Relaxed structures from a DFT study of a Ge dangling bond (backed by three O) near the interface of GeO2 on Ge(001)

They can include metastable forms and reference structures, such as a clean host or a free molecule. Learned potentials proposed many of the starting structures, and made any amorphous part.

A reaction's end (Ge124H8O63), relaxed in r2SCAN:
195
Lattice="11.3532 0 0 0 11.3532 0 0.4811 -0.3806 28.5721" pbc="T T T"
O 5.061 4.811 0.136
H 4.415 9.247 0.077
O 5.845 0.542 0.599
O 3.221 2.798 0.838
O 8.633 8.2 0.803
H 11.202 5.396 1.033
Ge 7.269 1.338 1.328
Ge 2.089 7.405 1.296
Ge 9.818 9.444 1.324
Ge 2.028 1.621 1.456
Ge 4.337 3.999 1.535
Ge 10.239 4.328 1.547
Ge 3.922 9.136 1.502
Ge 7.509 7.082 1.675
Ge 0.252 8.366 2.668
Ge 3.111 11.148 2.719
Ge 8.66 11.158 2.664
Ge 0.238 2.719 2.773
Ge 5.974 2.758 2.847
Ge 2.998 5.604 2.764
Ge 5.792 8.324 2.876
Ge 8.8 5.565 3.041
Ge 10.127 1.231 4.104
Ge 4.547 1.224 4.174
Ge 1.608 4.167 4.212
Ge 1.581 9.848 4.163
Ge 7.245 9.829 4.188
Ge 7.318 4.138 4.333
Ge 4.453 6.876 4.294
Ge 10.275 7.016 4.281
Ge 3.079 2.694 5.55
Ge 8.766 2.658 5.618
Ge 3.018 8.391 5.597
Ge 8.736 8.427 5.585
Ge 0.17 11.223 5.605
Ge 5.87 5.513 5.729
Ge 0.258 5.553 5.703
Ge 5.911 11.224 5.676
Ge 1.627 1.301 6.984
Ge 10.16 4.106 7.048
Ge 7.329 6.996 7.027
Ge 4.458 9.79 7.034
Ge 7.344 1.278 7.076
Ge 4.454 4.07 7.084
Ge 1.664 6.974 7.092
Ge 10.125 9.815 7.062
Ge 8.727 5.55 8.428
Ge 3.035 11.23 8.413
Ge 0.239 2.701 8.457
Ge 5.905 2.68 8.482
Ge 3.067 5.532 8.501
Ge 0.202 8.38 8.466
Ge 5.898 8.387 8.459
Ge 8.736 11.222 8.512
Ge 1.646 9.805 9.849
Ge 4.449 1.266 9.865
Ge 10.184 1.29 9.9
Ge 1.635 4.109 9.911
Ge 7.321 4.146 9.857
Ge 10.13 6.948 9.878
Ge 4.508 6.957 9.899
Ge 7.296 9.8 9.913
Ge 5.831 -0.146 11.301
Ge 3.074 2.687 11.321
Ge 8.76 2.759 11.263
Ge 0.196 5.536 11.299
Ge 5.907 5.52 11.313
Ge 3.075 8.407 11.276
Ge 8.719 8.363 11.315
Ge 0.255 11.197 11.293
Ge 7.257 1.365 12.591
Ge 1.682 1.226 12.736
Ge 7.293 6.941 12.744
Ge 1.643 6.978 12.654
Ge 10.186 9.78 12.697
Ge 4.48 4.123 12.754
Ge 10.158 4.13 12.761
Ge 4.439 9.803 12.788
Ge 8.682 -0.065 13.899
Ge 0.271 2.653 14.1
Ge 3.021 5.573 14.1
Ge 0.287 8.356 14.143
Ge 5.908 2.693 14.163
Ge 8.736 5.573 14.179
Ge 5.838 8.337 14.166
Ge 3.048 -0.147 14.293
Ge 7.375 9.829 15.327
Ge 10.118 1.213 15.386
Ge 1.685 4.086 15.506
Ge 7.317 4.138 15.585
Ge 10.24 6.931 15.583
Ge 4.328 6.987 15.636
Ge 4.58 1.233 15.672
Ge 1.613 9.743 15.746
Ge 9.224 8.911 16.59
Ge 10.944 10.734 16.742
Ge 9.004 2.849 16.798
Ge 3.391 3.005 16.934
Ge 11.414 5.231 16.91
Ge 5.695 5.427 16.902
Ge 6.089 11.095 16.916
O 10.165 4.054 17.337
Ge 3.01 8.368 17.301
O 4.546 4.222 17.545
H 6.975 0.588 17.827
O 6.437 6.407 18.195
O 8.461 8.792 18.201
O 8.518 2.124 18.347
H 0.65 5.598 18.251
O 10.85 0.128 18.366
O 2.572 2.44 18.402
Ge 4.765 9.69 18.403
O 2.158 7.4 18.602
O 4.015 11.054 19.255
O 10.741 7.462 19.358
O 6.793 3.872 19.575
Ge 9.256 8.361 19.694
O 5.568 8.713 19.662
O 1.164 9.712 19.696
Ge 8.302 2.991 19.84
Ge 6.414 7.186 19.766
Ge 1.021 7.973 19.821
Ge 11.128 10.76 19.924
Ge 2.662 2.93 20.076
O 9.685 3.984 20.195
O 3.902 4.133 20.31
O 1.176 3.736 20.477
O 8.018 7.425 20.472
O 9.774 9.811 20.54
Ge 5.562 4.375 20.738
Ge 4.026 0.197 20.917
O 11.546 0.703 20.977
O 5.694 6.104 20.955
O 2.913 1.524 21.077
O 8.101 1.878 21.171
O 5.656 0.667 21.343
Ge 11.014 3.869 21.323
O 1.315 7.56 21.494
O 3.557 10.193 21.897
Ge 6.632 1.879 22.125
O 10.947 5.404 22.107
O 5.94 3.491 22.203
O 10.743 2.722 22.604
O 5.755 8.395 22.594
Ge 11.279 1.065 22.664
Ge 0.491 6.705 22.797
Ge 4.478 9.47 23.185
O 10.089 -0.036 23.255
O 3.448 2.793 23.606
O 10.518 7.541 23.63
O 1.325 0.935 23.707
O 7.775 6.406 23.725
O 7.043 1.488 23.758
Ge 6.186 7.163 23.793
O 1.769 6.221 23.896
O 4.745 6.126 23.977
H 4.062 3.379 24.067
O 3.283 8.598 24.114
O 5.077 10.8 24.155
Ge 2.155 2.19 24.602
Ge 9.311 6.708 24.625
Ge 3.251 6.908 24.558
Ge 6.616 0.061 24.662
O 7.98 10.318 24.652
Ge 9.58 -0.308 24.913
O 1.046 3.503 24.895
O 10.11 5.226 25.117
O 6.097 8.22 25.201
H 5.433 4.096 25.59
O 10.549 9.757 25.562
H 9.56 0.943 25.765
H 5.548 3.381 25.767
O 2.869 1.477 26.031
Ge 11.301 4.281 25.99
O 8.808 7.61 26.054
O 6.464 0.648 26.306
O 3.151 6.68 26.292
O 1.767 10.146 26.498
Ge 7.164 7.992 26.553
O 10.437 2.981 26.804
O 0.51 7.694 26.916
Ge 11.585 9.413 26.898
Ge 2.715 0.117 27.098
O 0.925 5.072 27.22
O 6.457 6.58 27.296
Ge 1.797 6.599 27.433
O 6.979 9.433 27.529
O 4.255 10.736 27.493
Ge 5.995 10.907 27.575
O 8.174 4.321 27.67
Ge 9.415 3.197 28.226
O 10.863 9.887 28.426
O 1.834 0.625 28.521
O 8.662 1.623 28.529
Ge 7.008 5.385 28.457

A reaction's end (Ge124H8O63), relaxed in r2SCAN:
195
Lattice="11.3532 0 0 0 11.3532 0 0.4811 -0.3806 28.5721" pbc="T T T"
O 1.449 0.803 0.045
O 4.997 4.833 0.107
H 4.354 9.347 0.073
O 5.794 0.585 0.542
O 3.175 2.81 0.821
O 8.593 8.197 0.796
H 11.166 5.428 1.012
Ge 7.215 1.37 1.292
Ge 2.05 7.445 1.272
Ge 9.774 9.442 1.317
Ge 2.034 1.611 1.489
Ge 4.285 4.022 1.513
Ge 10.202 4.354 1.512
Ge 3.884 9.181 1.5
Ge 7.458 7.095 1.673
Ge 8.613 11.182 2.629
Ge 0.2 2.733 2.735
Ge 2.952 5.634 2.74
Ge 0.217 8.389 2.662
Ge 5.929 2.782 2.827
Ge 3.099 11.167 2.775
Ge 5.751 8.352 2.865
Ge 8.765 5.58 3.025
Ge 10.086 1.252 4.075
Ge 4.533 1.254 4.193
Ge 1.565 4.186 4.184
Ge 1.54 9.863 4.169
Ge 7.21 9.857 4.171
Ge 7.281 4.155 4.314
Ge 4.41 6.899 4.275
Ge 10.24 7.033 4.267
Ge 3.041 2.723 5.537
Ge 8.73 2.676 5.598
Ge 2.981 8.407 5.591
Ge 8.701 8.451 5.566
Ge 0.125 11.25 5.59
Ge 5.833 5.537 5.707
Ge 0.223 5.569 5.686
Ge 5.893 11.246 5.679
Ge 1.588 1.327 6.966
Ge 10.122 4.127 7.03
Ge 7.291 7.02 7.006
Ge 4.424 9.813 7.02
Ge 10.087 9.839 7.047
Ge 7.319 1.302 7.072
Ge 4.418 4.097 7.069
Ge 1.627 6.99 7.08
Ge 2.998 -0.098 8.394
Ge 0.203 2.725 8.441
Ge 8.69 5.575 8.406
Ge 0.167 8.403 8.448
Ge 5.863 8.41 8.443
Ge 8.706 -0.108 8.504
Ge 5.871 2.706 8.465
Ge 3.033 5.556 8.489
Ge 4.414 1.292 9.845
Ge 7.286 4.173 9.839
Ge 1.611 9.829 9.831
Ge 10.153 1.315 9.888
Ge 1.599 4.133 9.895
Ge 4.473 6.982 9.884
Ge 10.093 6.972 9.858
Ge 7.26 9.824 9.897
Ge 8.726 2.786 11.245
Ge 0.223 -0.132 11.278
Ge 5.795 -0.12 11.282
Ge 3.039 2.712 11.302
Ge 5.874 5.546 11.297
Ge 11.514 5.562 11.279
Ge 3.041 8.433 11.258
Ge 8.684 8.387 11.296
Ge 7.222 1.393 12.571
Ge 1.608 7.005 12.634
Ge 1.651 1.251 12.719
Ge 4.444 4.149 12.734
Ge 10.125 4.158 12.742
Ge 7.261 6.967 12.726
Ge 10.151 9.804 12.678
Ge 4.405 9.83 12.768
Ge 8.646 -0.039 13.878
Ge 0.239 2.682 14.079
Ge 5.873 2.722 14.143
Ge 2.987 5.601 14.08
Ge 0.252 8.382 14.123
Ge 5.807 8.365 14.145
Ge 8.705 5.602 14.161
Ge 3.016 -0.121 14.274
Ge 7.34 9.858 15.309
Ge 10.085 1.24 15.36
Ge 1.651 4.115 15.488
Ge 7.282 4.168 15.563
Ge 4.297 7.016 15.613
Ge 10.207 6.962 15.567
Ge 4.547 1.26 15.651
Ge 1.58 9.769 15.723
Ge 9.192 8.945 16.57
Ge 10.915 10.766 16.719
Ge 8.967 2.874 16.768
Ge 3.36 3.033 16.911
Ge 11.379 5.257 16.892
Ge 5.664 5.46 16.883
Ge 6.052 11.122 16.898
O 10.123 4.083 17.306
Ge 2.976 8.39 17.275
O 4.52 4.247 17.518
H 6.937 0.615 17.811
H 0.608 5.607 18.24
O 6.394 6.45 18.176
O 8.428 8.832 18.18
O 10.838 0.165 18.342
O 8.484 2.152 18.318
O 2.547 2.47 18.385
Ge 4.722 9.722 18.384
O 2.123 7.403 18.56
O 3.968 11.089 19.231
O 10.701 7.481 19.327
O 6.78 3.922 19.546
O 5.528 8.752 19.645
O 1.145 9.715 19.635
Ge 6.383 7.229 19.748
Ge 9.229 8.399 19.669
Ge 8.281 3.026 19.808
Ge 0.988 7.979 19.779
Ge 11.128 10.781 19.891
Ge 2.648 2.977 20.052
O 9.676 4.002 20.163
O 3.88 4.193 20.27
O 1.162 3.777 20.464
O 7.986 7.473 20.453
O 9.766 9.846 20.509
Ge 5.542 4.415 20.706
Ge 4.003 0.235 20.892
O 11.6 0.705 20.947
O 5.677 6.141 20.941
O 2.93 1.594 21.075
O 8.074 1.913 21.136
O 5.643 0.678 21.306
Ge 10.994 3.886 21.303
O 1.28 7.569 21.453
O 3.514 10.237 21.872
Ge 6.603 1.907 22.085
O 10.912 5.414 22.1
O 5.898 3.512 22.162
Ge 11.3 1.069 22.629
O 10.729 2.715 22.563
O 5.707 8.432 22.57
Ge 0.448 6.735 22.765
O 10.124 -0.066 23.185
Ge 4.435 9.512 23.16
O 10.467 7.593 23.567
O 1.327 0.958 23.7
O 7.025 1.518 23.714
O 3.471 2.773 23.705
O 7.729 6.446 23.681
Ge 6.139 7.198 23.765
O 1.723 6.265 23.875
O 4.696 6.16 23.951
H 3.963 3.504 24.097
O 3.24 8.641 24.088
O 5.041 10.845 24.121
Ge 3.207 6.952 24.536
O 7.945 10.319 24.533
Ge 6.597 0.084 24.605
Ge 2.113 2.208 24.638
Ge 9.268 6.757 24.571
Ge 9.537 -0.3 24.822
O 1 3.533 24.864
O 10.097 5.288 25.043
O 6.056 8.246 25.181
O 10.485 9.791 25.548
H 9.45 0.986 25.611
Ge 11.26 4.342 25.945
O 8.765 7.624 26.021
O 2.702 1.514 26.131
O 6.51 0.66 26.257
O 3.111 6.717 26.268
Ge 7.126 8.012 26.529
O 1.743 10.107 26.478
O 10.334 3.08 26.738
O 11.802 7.692 26.848
Ge 11.538 9.415 26.861
H 11.129 1.048 27.043
Ge 2.698 0.067 27.092
O 0.898 5.093 27.188
O 6.399 6.628 27.297
O 4.277 10.703 27.316
Ge 1.752 6.633 27.401
O 6.985 9.458 27.504
Ge 5.998 10.928 27.515
H 11.116 0.569 27.608
O 8.106 4.375 27.65
Ge 9.354 3.257 28.191
O 10.836 9.846 28.411
O 8.608 1.68 28.506
Ge 6.939 5.422 28.451

A reaction's end (Ge124H8O63), relaxed in HSE06:
195
Lattice="11.3532 0 0 0 11.3532 0 0.4811 -0.3806 28.5721" pbc="T T T"
O 8.198 2.006 0.005
H 4.39 9.274 0.094
O 5.057 4.835 0.175
O 5.861 0.53 0.592
O 8.635 8.214 0.838
O 3.216 2.805 0.876
H 11.216 5.404 1.049
Ge 7.261 1.329 1.344
Ge 2.084 7.401 1.31
Ge 9.821 9.451 1.348
Ge 2.026 1.627 1.475
Ge 3.912 9.141 1.523
Ge 4.332 4.006 1.556
Ge 10.245 4.338 1.559
Ge 7.51 7.091 1.685
Ge 0.25 8.365 2.683
Ge 3.101 11.151 2.74
Ge 8.656 11.161 2.684
Ge 0.233 2.722 2.785
Ge 2.992 5.609 2.782
Ge 5.967 2.753 2.858
Ge 5.788 8.326 2.888
Ge 8.796 5.568 3.051
Ge 10.124 1.235 4.116
Ge 4.541 1.226 4.188
Ge 1.602 4.169 4.223
Ge 1.574 9.847 4.176
Ge 7.239 9.831 4.201
Ge 7.314 4.137 4.339
Ge 4.448 6.88 4.305
Ge 10.271 7.018 4.293
Ge 3.074 2.697 5.557
Ge 8.763 2.66 5.625
Ge 3.013 8.395 5.605
Ge 8.731 8.429 5.593
Ge 0.163 11.224 5.615
Ge 5.866 5.513 5.734
Ge 0.253 5.555 5.712
Ge 5.906 11.226 5.687
Ge 1.622 1.303 6.988
Ge 7.325 6.996 7.03
Ge 4.453 9.792 7.041
Ge 7.34 1.281 7.082
Ge 4.449 4.071 7.089
Ge 10.155 4.109 7.055
Ge 1.661 6.976 7.098
Ge 10.119 9.817 7.068
Ge 8.722 5.553 8.43
Ge 3.029 11.233 8.415
Ge 0.235 2.702 8.459
Ge 5.901 2.683 8.485
Ge 3.063 5.534 8.503
Ge 0.196 8.382 8.469
Ge 5.895 8.387 8.459
Ge 8.731 11.224 8.516
Ge 1.64 9.807 9.849
Ge 4.445 1.269 9.865
Ge 10.18 1.292 9.9
Ge 1.63 4.11 9.911
Ge 7.316 4.149 9.857
Ge 4.504 6.959 9.897
Ge 10.125 6.951 9.88
Ge 7.291 9.801 9.913
Ge 5.826 -0.146 11.298
Ge 3.069 2.689 11.319
Ge 8.756 2.762 11.259
Ge 0.192 5.537 11.295
Ge 5.901 5.522 11.31
Ge 3.072 8.409 11.271
Ge 8.715 8.366 11.314
Ge 0.249 11.198 11.29
Ge 7.253 1.367 12.582
Ge 1.642 6.98 12.645
Ge 1.678 1.225 12.731
Ge 4.474 4.125 12.749
Ge 7.286 6.944 12.737
Ge 10.182 9.783 12.696
Ge 10.155 4.131 12.755
Ge 4.433 9.805 12.782
Ge 8.677 -0.06 13.895
Ge 0.268 2.656 14.091
Ge 3.017 5.577 14.095
Ge 0.287 8.359 14.13
Ge 5.903 2.691 14.15
Ge 8.73 5.574 14.165
Ge 5.833 8.339 14.158
Ge 3.042 -0.148 14.284
Ge 7.366 9.835 15.318
Ge 10.113 1.222 15.379
Ge 1.679 4.088 15.497
Ge 7.311 4.138 15.566
Ge 10.236 6.936 15.559
Ge 4.325 6.993 15.627
Ge 4.573 1.234 15.656
Ge 1.608 9.743 15.734
Ge 9.226 8.917 16.566
Ge 10.943 10.739 16.727
Ge 8.997 2.858 16.789
Ge 3.387 3.003 16.917
Ge 11.403 5.237 16.89
Ge 5.692 5.425 16.882
Ge 6.078 11.1 16.908
O 10.146 4.073 17.308
Ge 3.004 8.369 17.288
O 4.548 4.215 17.505
H 6.966 0.598 17.814
H 0.645 5.612 18.226
O 6.444 6.384 18.177
O 8.48 8.781 18.176
O 8.509 2.137 18.333
O 10.871 0.109 18.358
O 2.591 2.434 18.389
Ge 4.758 9.69 18.395
O 2.15 7.397 18.576
O 10.739 7.454 19.348
O 4.025 11.037 19.273
O 6.807 3.875 19.582
O 5.574 8.691 19.615
Ge 6.419 7.173 19.736
Ge 9.259 8.354 19.67
O 1.16 9.683 19.682
Ge 8.306 2.989 19.832
Ge 1.019 7.952 19.802
Ge 11.141 10.742 19.912
Ge 2.675 2.925 20.058
O 9.698 3.96 20.192
O 3.916 4.121 20.283
O 8.017 7.422 20.437
O 1.181 3.709 20.458
O 9.779 9.801 20.506
Ge 5.566 4.375 20.726
Ge 4.04 0.195 20.925
O 5.694 6.1 20.923
O 11.587 0.653 20.983
O 2.946 1.534 21.066
O 8.093 1.88 21.158
Ge 11.028 3.847 21.31
O 5.661 0.671 21.353
O 1.296 7.534 21.472
O 3.577 10.204 21.919
Ge 6.637 1.885 22.119
O 10.979 5.365 22.116
O 5.941 3.489 22.182
O 10.76 2.684 22.57
O 5.749 8.384 22.603
Ge 11.319 1.042 22.658
Ge 0.493 6.69 22.786
Ge 4.491 9.47 23.2
O 10.155 -0.067 23.271
O 10.512 7.505 23.62
O 1.362 0.958 23.698
O 3.451 2.842 23.655
O 7.768 6.397 23.721
O 7.038 1.502 23.753
Ge 6.183 7.153 23.79
O 1.778 6.24 23.88
O 4.742 6.128 23.986
H 4.082 3.387 24.137
O 3.305 8.597 24.13
O 5.112 10.789 24.159
Ge 2.158 2.207 24.62
Ge 9.301 6.69 24.616
Ge 3.251 6.909 24.562
O 8 10.351 24.641
Ge 6.634 0.079 24.663
Ge 9.605 -0.309 24.914
O 1.021 3.488 24.919
O 10.097 5.221 25.136
O 6.107 8.202 25.195
H 5.435 4.098 25.62
O 10.529 9.758 25.618
H 9.594 0.96 25.741
H 5.556 3.383 25.796
O 2.857 1.493 26.049
Ge 11.286 4.278 26.005
O 8.793 7.596 26.035
O 6.475 0.643 26.309
O 3.132 6.671 26.29
Ge 7.161 7.983 26.549
O 1.75 10.184 26.507
O 10.423 2.991 26.828
Ge 11.593 9.429 26.93
O 0.536 7.72 26.966
Ge 2.719 0.132 27.109
O 0.907 5.087 27.22
O 6.47 6.58 27.307
Ge 1.799 6.594 27.445
O 6.958 9.425 27.51
O 4.26 10.751 27.483
Ge 5.997 10.905 27.572
O 8.158 4.306 27.715
Ge 9.411 3.196 28.25
O 1.854 0.63 28.539
Ge 7.004 5.391 28.473
O 10.887 9.89 28.463

A reaction's end (Ge124H8O63), relaxed in HSE06:
195
Lattice="11.3532 0 0 0 11.3532 0 0.4811 -0.3806 28.5721" pbc="T T T"
O 1.455 0.846 0.037
O 4.996 4.854 0.145
H 4.33 9.36 0.087
O 5.814 0.565 0.542
O 8.594 8.213 0.83
O 3.17 2.822 0.859
H 11.179 5.438 1.031
Ge 7.208 1.362 1.312
Ge 2.044 7.439 1.287
Ge 9.778 9.449 1.341
Ge 2.026 1.621 1.498
Ge 4.282 4.029 1.535
Ge 10.207 4.366 1.525
Ge 3.873 9.181 1.518
Ge 7.459 7.104 1.68
Ge 8.611 11.185 2.649
Ge 0.195 2.737 2.746
Ge 0.213 8.384 2.678
Ge 5.92 2.776 2.841
Ge 2.947 5.638 2.758
Ge 3.084 11.17 2.783
Ge 5.747 8.353 2.875
Ge 8.759 5.582 3.034
Ge 10.084 1.255 4.086
Ge 4.522 1.252 4.202
Ge 1.561 4.187 4.195
Ge 1.533 9.861 4.179
Ge 7.205 9.857 4.181
Ge 7.276 4.153 4.32
Ge 4.406 6.902 4.287
Ge 10.235 7.032 4.279
Ge 3.036 2.724 5.543
Ge 8.728 2.677 5.604
Ge 2.977 8.41 5.598
Ge 8.696 8.451 5.573
Ge 0.12 11.25 5.599
Ge 5.829 5.535 5.712
Ge 0.218 5.569 5.694
Ge 5.887 11.247 5.686
Ge 1.584 1.327 6.97
Ge 10.118 4.127 7.036
Ge 7.288 7.019 7.009
Ge 4.42 9.813 7.026
Ge 7.315 1.304 7.075
Ge 4.413 4.097 7.072
Ge 1.624 6.992 7.084
Ge 10.081 9.839 7.052
Ge 2.994 -0.096 8.396
Ge 0.199 2.724 8.443
Ge 8.687 5.576 8.409
Ge 5.861 8.409 8.443
Ge 8.701 -0.108 8.507
Ge 5.867 2.707 8.467
Ge 3.03 5.556 8.49
Ge 0.162 8.404 8.45
Ge 4.41 1.293 9.846
Ge 7.282 4.174 9.838
Ge 1.607 9.83 9.83
Ge 10.149 1.315 9.887
Ge 1.596 4.132 9.894
Ge 4.47 6.982 9.881
Ge 10.09 6.974 9.86
Ge 7.256 9.823 9.897
Ge 8.724 2.787 11.241
Ge 0.218 -0.131 11.275
Ge 5.792 -0.121 11.279
Ge 3.036 2.713 11.301
Ge 5.869 5.546 11.293
Ge 11.512 5.562 11.275
Ge 3.04 8.434 11.252
Ge 8.682 8.389 11.296
Ge 7.219 1.394 12.562
Ge 1.608 7.005 12.626
Ge 1.647 1.25 12.713
Ge 4.44 4.15 12.73
Ge 10.123 4.158 12.736
Ge 7.255 6.969 12.72
Ge 10.148 9.807 12.677
Ge 4.401 9.831 12.763
Ge 8.644 -0.034 13.874
Ge 0.237 2.683 14.071
Ge 5.87 2.719 14.131
Ge 2.984 5.604 14.075
Ge 8.7 5.601 14.148
Ge 0.254 8.384 14.111
Ge 5.802 8.366 14.137
Ge 3.012 -0.122 14.265
Ge 7.333 9.863 15.299
Ge 10.081 1.248 15.356
Ge 1.646 4.116 15.479
Ge 7.278 4.165 15.545
Ge 10.204 6.965 15.543
Ge 4.541 1.262 15.636
Ge 4.295 7.021 15.605
Ge 1.577 9.768 15.711
Ge 9.195 8.949 16.545
Ge 10.915 10.769 16.704
Ge 8.963 2.883 16.763
Ge 6.044 -0.225 16.889
Ge 3.357 3.032 16.896
Ge 11.369 5.263 16.872
Ge 5.663 5.457 16.862
O 10.108 4.101 17.282
Ge 2.972 8.394 17.264
O 4.522 4.242 17.481
H 6.933 0.625 17.795
H 0.608 5.627 18.213
O 6.408 6.423 18.156
O 8.449 8.82 18.156
O 10.856 0.143 18.333
O 8.478 2.163 18.309
O 2.564 2.465 18.372
Ge 4.719 9.723 18.375
O 2.119 7.409 18.542
O 10.704 7.48 19.319
O 3.985 11.072 19.251
O 6.789 3.919 19.554
Ge 9.232 8.393 19.647
O 5.539 8.729 19.596
O 1.141 9.696 19.637
Ge 6.391 7.214 19.715
Ge 8.283 3.021 19.805
Ge 0.988 7.967 19.767
Ge 11.135 10.768 19.882
Ge 2.656 2.966 20.036
O 9.683 3.979 20.167
O 3.892 4.17 20.25
O 1.164 3.748 20.445
O 7.988 7.467 20.417
O 9.767 9.838 20.479
Ge 5.543 4.414 20.694
Ge 4.014 0.231 20.903
O 5.673 6.138 20.903
O 11.619 0.669 20.951
O 2.947 1.591 21.059
O 8.064 1.916 21.131
O 5.641 0.693 21.324
Ge 11.006 3.866 21.293
O 1.264 7.548 21.437
O 3.539 10.244 21.896
Ge 6.604 1.919 22.088
O 5.904 3.52 22.149
O 10.945 5.38 22.107
O 10.747 2.686 22.54
Ge 11.337 1.053 22.627
O 5.702 8.415 22.578
Ge 0.451 6.721 22.757
O 10.195 -0.093 23.212
Ge 4.452 9.508 23.177
O 10.464 7.556 23.562
O 1.37 0.988 23.682
O 7.014 1.538 23.719
O 3.472 2.838 23.727
O 7.724 6.431 23.679
Ge 6.137 7.181 23.762
O 1.734 6.281 23.86
O 4.695 6.156 23.959
H 3.961 3.561 24.129
O 3.266 8.635 24.108
O 5.078 10.829 24.128
Ge 3.21 6.949 24.54
O 7.966 10.357 24.525
Ge 6.614 0.103 24.612
Ge 2.128 2.232 24.643
Ge 9.26 6.734 24.565
Ge 9.564 -0.3 24.83
O 0.986 3.52 24.895
O 10.088 5.279 25.062
O 6.067 8.225 25.171
H 9.492 1.001 25.598
O 10.461 9.791 25.609
Ge 11.248 4.337 25.962
O 8.75 7.606 26.003
O 2.729 1.525 26.12
O 6.516 0.652 26.266
O 3.099 6.698 26.267
Ge 7.123 8.001 26.523
O 1.726 10.16 26.477
O 10.325 3.088 26.765
O 0.487 7.72 26.884
Ge 11.551 9.432 26.89
Ge 2.705 0.094 27.095
H 11.074 1.057 27.104
O 0.878 5.109 27.194
O 6.408 6.623 27.302
O 4.276 10.725 27.332
Ge 1.758 6.626 27.413
O 6.961 9.446 27.485
Ge 5.997 10.923 27.518
H 11.085 0.574 27.668
O 8.093 4.362 27.688
Ge 9.349 3.258 28.215
Ge 6.935 5.427 28.461
O 10.876 9.844 28.451
O 8.619 1.689 28.557
